Relaxed structures: I4/mmm Bi2O2Se(103) on P-3m1 CaMg2Sb2(0001)

4 cells of Bi2O2Se(103) on 7 of CaMg2Sb2(0001), with [010] along [1-100]; the film is strained by +3.7% and −3.6% in the plane and +0.5% along its normal. The learned potential PET-MAD placed the film on the substrate, for up to three pairs of terminations. DFT then relaxed up to 6 Å on each side of the interface, with the rest of the substrate held and the rest of the film rigid, and the same atoms of each slab alone.

The interface (64 Bi, 21 Ca, 42 Mg, 64 O, 42 Sb and 32 Se atoms), relaxed in r2SCAN+rVV10:
265
Lattice="0 8.0572 0 -16.2813 -4.0286 0 0 0 57.6" pbc="T T F"
Mg -13.958 -2.681 7.082
Mg -11.632 1.347 7.082
Mg -6.981 1.347 7.082
Mg -2.329 1.347 7.082
Mg -9.306 5.376 7.082
Mg -4.655 5.376 7.082
Mg -0.003 5.376 7.082
Sb -11.631 -1.34 7.676
Sb -6.979 -1.34 7.676
Sb -13.957 2.689 7.676
Sb -9.305 2.689 7.676
Sb -4.653 2.689 7.676
Sb -0.001 2.689 7.676
Sb -2.327 6.717 7.676
Ca -16.278 -4.027 9.633
Ca -13.952 0.002 9.633
Ca -9.3 0.002 9.633
Ca -4.648 0.002 9.633
Ca -11.626 4.031 9.633
Ca -6.974 4.031 9.633
Ca -2.322 4.031 9.633
Sb -13.955 -2.686 11.46
Sb -11.63 1.343 11.46
Sb -6.978 1.343 11.46
Sb -2.326 1.343 11.46
Sb -9.304 5.371 11.46
Sb -4.652 5.371 11.46
Sb 0 5.371 11.46
Mg -11.63 -1.343 12.387
Mg -6.978 -1.343 12.387
Mg -13.955 2.686 12.387
Mg -9.304 2.686 12.387
Mg -4.652 2.686 12.387
Mg 0 2.686 12.387
Mg -2.326 6.714 12.387
Mg -13.955 -2.686 14.365
Mg -11.63 1.343 14.365
Mg -6.978 1.343 14.365
Mg -2.326 1.343 14.365
Mg -9.304 5.371 14.365
Mg -4.652 5.371 14.365
Mg 0 5.371 14.365
Sb -11.63 -1.343 15.292
Sb -6.978 -1.343 15.292
Sb -13.955 2.686 15.292
Sb -9.304 2.686 15.292
Sb -4.652 2.686 15.292
Sb 0 2.686 15.292
Sb -2.326 6.714 15.292
Ca -13.955 0 17.145
Ca -9.304 0 17.145
Ca -4.652 0 17.145
Ca 0 0 17.145
Ca -11.63 4.029 17.145
Ca -6.978 4.029 17.145
Ca -2.326 4.029 17.145
Sb -13.955 -2.686 18.998
Sb -11.63 1.343 18.998
Sb -6.978 1.343 18.998
Sb -2.326 1.343 18.998
Sb -9.304 5.371 18.998
Sb -4.652 5.371 18.998
Sb 0 5.371 18.998
Mg -11.63 -1.343 19.925
Mg -6.978 -1.343 19.925
Mg -13.955 2.686 19.925
Mg -9.304 2.686 19.925
Mg -4.652 2.686 19.925
Mg 0 2.686 19.925
Mg -2.326 6.714 19.925
Mg -13.955 -2.686 21.903
Mg -11.63 1.343 21.903
Mg -6.978 1.343 21.903
Mg -2.326 1.343 21.903
Mg -9.304 5.371 21.903
Mg -4.652 5.371 21.903
Mg 0 5.371 21.903
Sb -16.276 -1.387 22.834
Sb -11.622 -1.363 22.835
Sb -6.968 -1.319 22.816
Sb -13.956 2.684 22.816
Sb -9.302 2.717 22.829
Sb -4.645 2.715 22.839
Sb -2.356 6.685 22.856
Ca -13.903 -0.008 24.533
Ca -0.072 7.917 24.646
Ca -9.271 0.036 24.663
Ca -4.662 0.067 24.683
Ca -2.287 3.917 24.697
Ca -11.653 3.97 24.743
Ca -6.989 4.257 24.708
Sb -6.967 1.601 26.172
Sb -16.161 1.035 26.339
Sb -14.147 -3.107 26.6
Sb -11.419 1.303 26.556
Sb -9.538 5.57 26.587
Sb -2.465 1.264 26.707
Sb -4.626 5.679 26.918
Mg -12.223 -1.256 27.404
Mg -13.883 2.223 27.448
Mg -9.049 2.906 27.389
Mg -1.871 6.58 27.416
Mg -0.085 2.485 27.481
Mg -4.829 2.847 27.459
Mg -6.467 -0.249 28.032
O -13.123 -1.402 29.179
O -5.116 0.315 29.344
O -13.367 2.049 29.337
O -5.134 3.451 29.312
Bi -10.109 -2.097 29.527
Bi -13.903 -3.365 29.75
Bi -2.894 0.189 29.903
Bi -11.155 2.072 29.91
Se -8.476 3.801 29.936
Bi -5.766 5.429 29.869
Se -8.354 -0.083 29.99
Bi -2.465 4.122 30.017
Se -0.57 6.192 29.987
Se -0.402 2.08 30.092
Bi -14.012 0.241 30.397
Bi -5.856 1.842 30.65
O -11.875 4.126 30.588
O -3.781 5.959 30.706
O -11.925 0.269 30.897
O -3.681 1.995 30.968
O -2.377 4.079 32.197
O -10.493 -1.89 32.28
O -2.43 0.012 32.297
O -10.573 2.127 32.251
Se -13.947 -1.917 32.796
Bi -8.303 -1.874 32.832
Bi -8.453 2.176 32.845
Se -5.821 4.106 32.841
Bi -11.504 4.272 32.832
Bi -0.163 7.982 32.783
Bi -0.173 4.087 32.875
Bi -3.396 6.074 32.94
Se -5.781 0.012 33.032
Bi -11.438 0.062 33.022
Se -14.049 2.076 32.95
Bi -3.242 1.956 33.144
O -9.187 0.09 33.623
O -1.043 2.085 33.632
O -9.221 4.116 33.625
O -1.076 6.08 33.64
O -16.146 -3.956 35.07
O -8.005 -1.942 35.07
O -16.146 0.073 35.07
O -8.005 2.087 35.07
Bi -13.89 0.086 35.644
Bi -5.749 2.1 35.644
Bi -13.89 4.114 35.644
Bi -5.749 6.129 35.644
Se -11.41 -1.952 35.767
Se -3.269 0.062 35.767
Se -11.41 2.077 35.767
Se -3.269 4.091 35.767
Bi -8.896 0.072 35.875
Bi -0.755 2.086 35.875
Bi -8.896 4.101 35.875
Bi -0.755 6.115 35.875
O -14.799 -1.943 36.455
O -6.659 0.071 36.455
O -14.799 2.086 36.455
O -6.659 4.1 36.455
O -13.562 0.073 37.896
O -5.421 2.087 37.896
O -13.562 4.101 37.896
O -5.421 6.115 37.896
Bi -11.306 0.086 38.47
Bi -3.166 2.1 38.47
Bi -11.306 4.114 38.47
Bi -3.166 6.129 38.47
Se -8.826 -1.952 38.593
Se -0.685 0.062 38.593
Se -8.826 2.077 38.593
Se -0.685 4.091 38.593
Bi -14.452 -1.942 38.701
Bi -6.312 0.072 38.701
Bi -14.452 2.086 38.701
Bi -6.312 4.101 38.701
O -12.215 -1.943 39.281
O -4.075 0.071 39.281
O -12.215 2.086 39.281
O -4.075 4.1 39.281
O -10.978 0.073 40.722
O -2.837 2.087 40.722
O -10.978 4.101 40.722
O -2.837 6.115 40.722
Bi -8.722 0.086 41.296
Bi -0.582 2.1 41.296
Bi -8.722 4.114 41.296
Bi -0.582 6.129 41.296
Se -14.383 0.062 41.419
Se -6.242 2.077 41.419
Se -14.383 4.091 41.419
Se -6.242 6.105 41.419
Bi -11.868 -1.942 41.527
Bi -3.728 0.072 41.527
Bi -11.868 2.086 41.527
Bi -3.728 4.101 41.527
O -9.631 -1.943 42.108
O -1.491 0.071 42.108
O -9.631 2.086 42.108
O -1.491 4.1 42.108
O -8.394 0.073 43.548
O -0.253 2.087 43.548
O -8.394 4.101 43.548
O -0.253 6.115 43.548
Bi -14.279 -1.928 44.122
Bi -6.138 0.086 44.122
Bi -14.279 2.1 44.122
Bi -6.138 4.114 44.122
Se -11.799 0.062 44.246
Se -3.658 2.077 44.246
Se -11.799 4.091 44.246
Se -3.658 6.105 44.246
Bi -9.284 -1.942 44.354
Bi -1.144 0.072 44.354
Bi -9.284 2.086 44.354
Bi -1.144 4.101 44.354
O -15.188 0.071 44.934
O -7.047 2.086 44.934
O -15.188 4.1 44.934
O -7.047 6.114 44.934
O -13.942 -1.93 46.356
O -5.802 0.084 46.356
O -13.942 2.098 46.356
O -5.802 4.113 46.356
Bi -11.73 -1.866 46.92
Bi -3.59 0.148 46.92
Bi -11.73 2.162 46.92
Bi -3.59 4.176 46.92
Se -9.255 -0.062 47.131
Se -1.115 1.952 47.131
Se -9.255 3.967 47.131
Se -1.115 5.981 47.131
Bi -14.819 0.115 47.257
Bi -6.679 2.13 47.257
Bi -14.819 4.144 47.257
Bi -6.679 6.158 47.257
O -12.59 0.114 47.748
O -4.449 2.128 47.748
O -12.59 4.143 47.748
O -4.449 6.157 47.748
O -11.467 -1.848 49.167
O -3.326 0.166 49.167
O -11.467 2.18 49.167
O -3.326 4.195 49.167
Se -14.776 -1.919 49.706
Bi -9.161 -1.4 49.693
Se -6.636 0.096 49.706
Bi -1.02 0.615 49.693
Se -14.776 2.11 49.706
Bi -9.161 2.629 49.693
Se -6.636 4.124 49.706
Bi -1.02 4.643 49.693
Bi -12.281 0.214 49.962
Bi -4.141 2.228 49.962
Bi -12.281 4.242 49.962
Bi -4.141 6.256 49.962
O -10.17 0.208 50.559
O -2.029 2.222 50.559
O -10.17 4.236 50.559
O -2.029 6.25 50.559

The strained slab of I4/mmm Bi2O2Se(103) alone (64 Bi, 64 O and 32 Se atoms), relaxed in r2SCAN+rVV10:
160
Lattice="0 8.0572 0 -16.2813 -4.0286 0 0 0 34.56" pbc="T T F"
O -13.011 -2.064 6.712
O -4.87 0.19 6.712
O -13.011 1.962 6.711
O -4.87 4.218 6.712
Bi -10.865 -2.064 7.32
Bi -2.723 0.189 7.321
Bi -10.863 1.963 7.321
Bi -2.721 4.219 7.321
Bi -13.967 -0.429 7.564
Se -8.48 -0.05 7.57
Se -0.338 2.205 7.571
Bi -5.824 2.581 7.561
Bi -13.964 3.597 7.564
Se -8.48 3.976 7.57
Se -0.339 6.233 7.569
Bi -5.826 6.612 7.566
O -11.733 -0.047 8.119
O -3.592 2.2 8.118
O -11.732 3.984 8.119
O -3.592 6.228 8.119
O -10.603 -2.014 9.527
O -2.461 0.139 9.528
O -10.601 2.016 9.528
O -2.461 4.167 9.528
Bi -8.348 -1.959 10.026
Bi -0.205 0.092 10.026
Bi -8.346 2.069 10.026
Bi -0.205 4.12 10.026
Se -13.958 -1.777 10.124
Se -5.817 -0.102 10.125
Se -13.958 2.252 10.125
Se -5.817 3.926 10.123
Bi -11.433 -0.034 10.356
Bi -3.292 2.192 10.355
Bi -11.433 3.994 10.357
Bi -3.291 6.22 10.357
O -9.242 0.007 10.925
O -1.1 2.148 10.925
O -9.242 4.036 10.925
O -1.1 6.177 10.925
O -16.139 -3.955 12.351
O -7.998 -1.941 12.351
O -16.139 0.073 12.351
O -7.998 2.087 12.351
Bi -13.883 0.086 12.925
Bi -5.742 2.101 12.925
Bi -13.883 4.115 12.925
Bi -5.742 6.129 12.925
Se -11.403 -1.952 13.048
Se -3.262 0.063 13.048
Se -11.403 2.077 13.048
Se -3.262 4.091 13.048
Bi -8.889 0.072 13.156
Bi -0.748 2.087 13.156
Bi -8.889 4.101 13.156
Bi -0.748 6.115 13.156
O -14.792 -1.943 13.736
O -6.652 0.072 13.736
O -14.792 2.086 13.736
O -6.652 4.1 13.736
O -13.555 0.073 15.177
O -5.414 2.087 15.177
O -13.555 4.102 15.177
O -5.414 6.116 15.177
Bi -11.299 0.086 15.751
Bi -3.159 2.101 15.751
Bi -11.299 4.115 15.751
Bi -3.159 6.129 15.751
Se -8.819 -1.952 15.874
Se -0.678 0.063 15.874
Se -8.819 2.077 15.874
Se -0.678 4.091 15.874
Bi -14.445 -1.942 15.982
Bi -6.305 0.072 15.982
Bi -14.445 2.087 15.982
Bi -6.305 4.101 15.982
O -12.208 -1.943 16.562
O -4.068 0.072 16.562
O -12.208 2.086 16.562
O -4.068 4.1 16.562
O -10.971 0.073 18.003
O -2.83 2.087 18.003
O -10.971 4.102 18.003
O -2.83 6.116 18.003
Bi -8.715 0.086 18.577
Bi -0.575 2.101 18.577
Bi -8.715 4.115 18.577
Bi -0.575 6.129 18.577
Se -14.376 0.063 18.7
Se -6.235 2.077 18.7
Se -14.376 4.091 18.7
Se -6.235 6.106 18.7
Bi -11.861 -1.942 18.808
Bi -3.721 0.072 18.808
Bi -11.861 2.087 18.808
Bi -3.721 4.101 18.808
O -9.624 -1.943 19.389
O -1.484 0.072 19.389
O -9.624 2.086 19.389
O -1.484 4.1 19.389
O -8.387 0.073 20.829
O -0.246 2.087 20.829
O -8.387 4.102 20.829
O -0.246 6.116 20.829
Bi -14.272 -1.928 21.403
Bi -6.131 0.086 21.403
Bi -14.272 2.101 21.403
Bi -6.131 4.115 21.403
Se -11.792 0.063 21.527
Se -3.651 2.077 21.527
Se -11.792 4.091 21.527
Se -3.651 6.106 21.527
Bi -9.277 -1.942 21.635
Bi -1.137 0.072 21.635
Bi -9.277 2.087 21.635
Bi -1.137 4.101 21.635
O -15.181 0.072 22.215
O -7.04 2.086 22.215
O -15.181 4.1 22.215
O -7.04 6.114 22.215
O -13.935 -1.93 23.637
O -5.795 0.084 23.637
O -13.935 2.099 23.637
O -5.795 4.113 23.637
Bi -11.724 -1.866 24.2
Bi -3.583 0.148 24.2
Bi -11.724 2.163 24.2
Bi -3.583 4.177 24.2
Se -9.249 -0.062 24.412
Se -1.108 1.953 24.412
Se -9.249 3.967 24.412
Se -1.108 5.981 24.412
Bi -14.812 0.116 24.538
Bi -6.672 2.13 24.538
Bi -14.812 4.144 24.538
Bi -6.672 6.159 24.538
O -12.583 0.114 25.029
O -4.442 2.129 25.029
O -12.583 4.143 25.029
O -4.442 6.157 25.029
O -11.46 -1.848 26.448
O -3.319 0.167 26.448
O -11.46 2.181 26.448
O -3.319 4.195 26.448
Se -14.769 -1.918 26.987
Bi -9.154 -1.399 26.974
Se -6.629 0.096 26.987
Bi -1.013 0.615 26.974
Se -14.769 2.111 26.987
Bi -9.154 2.629 26.974
Se -6.629 4.125 26.987
Bi -1.013 4.644 26.974
Bi -12.275 0.214 27.243
Bi -4.134 2.228 27.243
Bi -12.275 4.243 27.243
Bi -4.134 6.257 27.243
O -10.163 0.208 27.84
O -2.022 2.222 27.84
O -10.163 4.237 27.84
O -2.022 6.251 27.84
